Relaxed surfaces of Ti3IrO (Cmcm)

Miller indices refer to the conventional cell with roughly a = 3.0 Å, b = 10.8 Å, c = 8.3 Å. A slab's termination, or an adsorbate's site, needn't be the most stable one. Unless it was free, the lattice is the bulk crystal's, which may come from another functional.

A (130) slab with F added as an adsorbate (FIr8O8Ti24), relaxed in r2SCAN with the first 20 atoms held:
41
Lattice="7.0369 0 0 0 8.2766 0 0 0 22.7084" pbc="T T F"
Ir 2.153 6.207 6.345
Ti 4.719 6.207 6.381
O 5.189 0.003 6.499
O 5.189 4.135 6.499
Ti 0.21 4.532 6.5
Ti 0.21 7.883 6.5
Ti 3.118 0.478 6.909
Ti 3.118 3.661 6.909
Ti 5.509 2.069 7
Ir 1.127 2.069 7.25
Ir 0.167 6.207 8.395
Ti 2.882 6.207 8.644
Ti 5.256 4.539 8.679
Ti 5.256 7.876 8.679
O 3.213 0.02 8.934
O 3.213 4.118 8.934
Ti 1.167 0.419 9.227
Ti 3.61 2.069 9.241
Ti 1.167 3.719 9.227
Ir 6.223 2.069 9.519
Ir 5.354 6.208 10.688
Ti 3.346 4.545 10.975
Ti 0.919 6.207 10.968
Ti 3.346 7.871 10.975
O 1.313 4.159 11.3
O 1.313 8.255 11.3
Ti 6.306 0.396 11.526
Ti 6.306 3.742 11.526
Ti 1.641 2.069 11.554
Ir 4.358 2.068 11.799
Ir 3.475 6.207 12.913
Ti 6.084 6.207 13.244
Ti 1.431 4.641 13.347
Ti 1.431 7.774 13.348
O 6.35 0.073 13.687
Ti 4.312 0.385 13.689
Ti 4.31 3.75 13.688
O 6.349 4.063 13.687
Ti 6.861 2.069 13.839
Ir 2.351 2.066 13.851
F 0.636 6.207 14.555

A (130) slab with F added as an adsorbate (FIr8O8Ti24), relaxed in r2SCAN with the first 20 atoms held:
41
Lattice="7.0369 0 0 0 8.2766 0 0 0 22.7084" pbc="T T F"
Ir 2.153 6.207 6.345
Ti 4.719 6.207 6.381
O 5.189 0.003 6.499
O 5.189 4.135 6.499
Ti 0.21 4.532 6.5
Ti 0.21 7.883 6.5
Ti 3.118 0.478 6.909
Ti 3.118 3.661 6.909
Ti 5.509 2.069 7
Ir 1.127 2.069 7.25
Ir 0.167 6.207 8.395
Ti 2.882 6.207 8.644
Ti 5.256 4.539 8.679
Ti 5.256 7.876 8.679
O 3.213 0.02 8.934
O 3.213 4.118 8.934
Ti 1.167 0.419 9.227
Ti 3.61 2.069 9.241
Ti 1.167 3.719 9.227
Ir 6.223 2.069 9.519
Ir 5.349 6.208 10.687
Ti 3.365 4.554 10.996
Ti 0.93 6.208 10.952
Ti 3.365 7.861 10.995
O 1.306 4.168 11.282
O 1.306 8.247 11.282
Ti 6.293 0.412 11.531
Ti 1.628 2.069 11.521
Ti 6.293 3.727 11.531
Ir 4.362 2.069 11.817
Ir 3.424 6.209 12.979
Ti 6.019 6.208 13.211
Ti 1.432 4.62 13.298
Ti 1.432 7.796 13.299
O 6.419 4.201 13.67
O 6.419 8.213 13.67
Ti 4.323 0.433 13.77
Ir 2.353 2.069 13.805
Ti 6.857 2.071 13.829
Ti 4.323 3.706 13.769
F 5.245 2.069 15.04
